Computed properties of BaScCuTe2Se (Cmc21)

This crystal was built from BaScCuTe3 (Cmcm; itself a constructed crystal) by replacing 33.3% of the Te by Se in an ordered pattern.

We optimised the atoms and lattice with plane-wave r2SCAN in VASP, keeping the symmetry. We then ran the hybrid HSE06 (VASP) on the result. For comparison we relaxed it with PBEsol (VASP).

Computing times, on virtual CPUs of a shared Intel Xeon server
Method | k-points | One run
r2SCAN (VASP) | 6×6×2 | not given
r2SCAN (GPAW) | 6×6×2 | 31 min on 8 CPUs
PBEsol (VASP) | 6×6×2 | not given
HSE06 (VASP) | 4×4×1 | not given
One run is the wall time to compute the 12-atom cell from scratch, at fixed geometry with those k-points, plus any analysis of its bands, orbitals and charges, which differs between methods.

Spin-orbit coupling is left out of the properties listed below, though the crystal holds Te.

Band gap (eV): r2SCAN gives 0.56, HSE06 gives 1.01, PBEsol gives 0.18
Formation energy (eV/atom): r2SCAN gives −1.476, PBEsol gives −1.270
Volume per atom (Å³): r2SCAN gives 28.19, PBEsol gives 26.86
Harmonic-mean electron mass (m_e): r2SCAN gives 0.682
Harmonic-mean hole mass (m_e): r2SCAN gives 0.35

In r2SCAN the gap is indirect; the valence edge is mainly Te p and Cu d; the conduction edge is mainly Sc d.

At 0 K, the machine-learned potential MACE-MPA-0 finds no imaginary vibration in a supercell of 48 atoms. Its r2SCAN energy of mixing from BaScCuTe3 and BaScCuSe3 in the Cmcm structure is +18 meV/atom.

The crystal is orthorhombic (Cmc21). Its primitive cell in POSCAR format:
BaScCuTe2Se
1.0
2.1136 -7.2966 0
2.1136 7.2966 0
0 0 10.9679
Sc Cu Te Se Ba
2 2 4 2 2
Direct
0.9987 0.0013 0.0098
0.0013 0.9987 0.5098
0.4691 0.5309 0.248
0.5309 0.4691 0.748
0.074 0.926 0.2589
0.926 0.074 0.7589
0.3653 0.6347 0.4441
0.6347 0.3653 0.9441
0.6174 0.3826 0.5598
0.3826 0.6174 0.0598
0.7621 0.2379 0.2294
0.2379 0.7621 0.7294

Sc has 2 Se at 2.76 and 4 Te at 2.94 to 2.99 Å.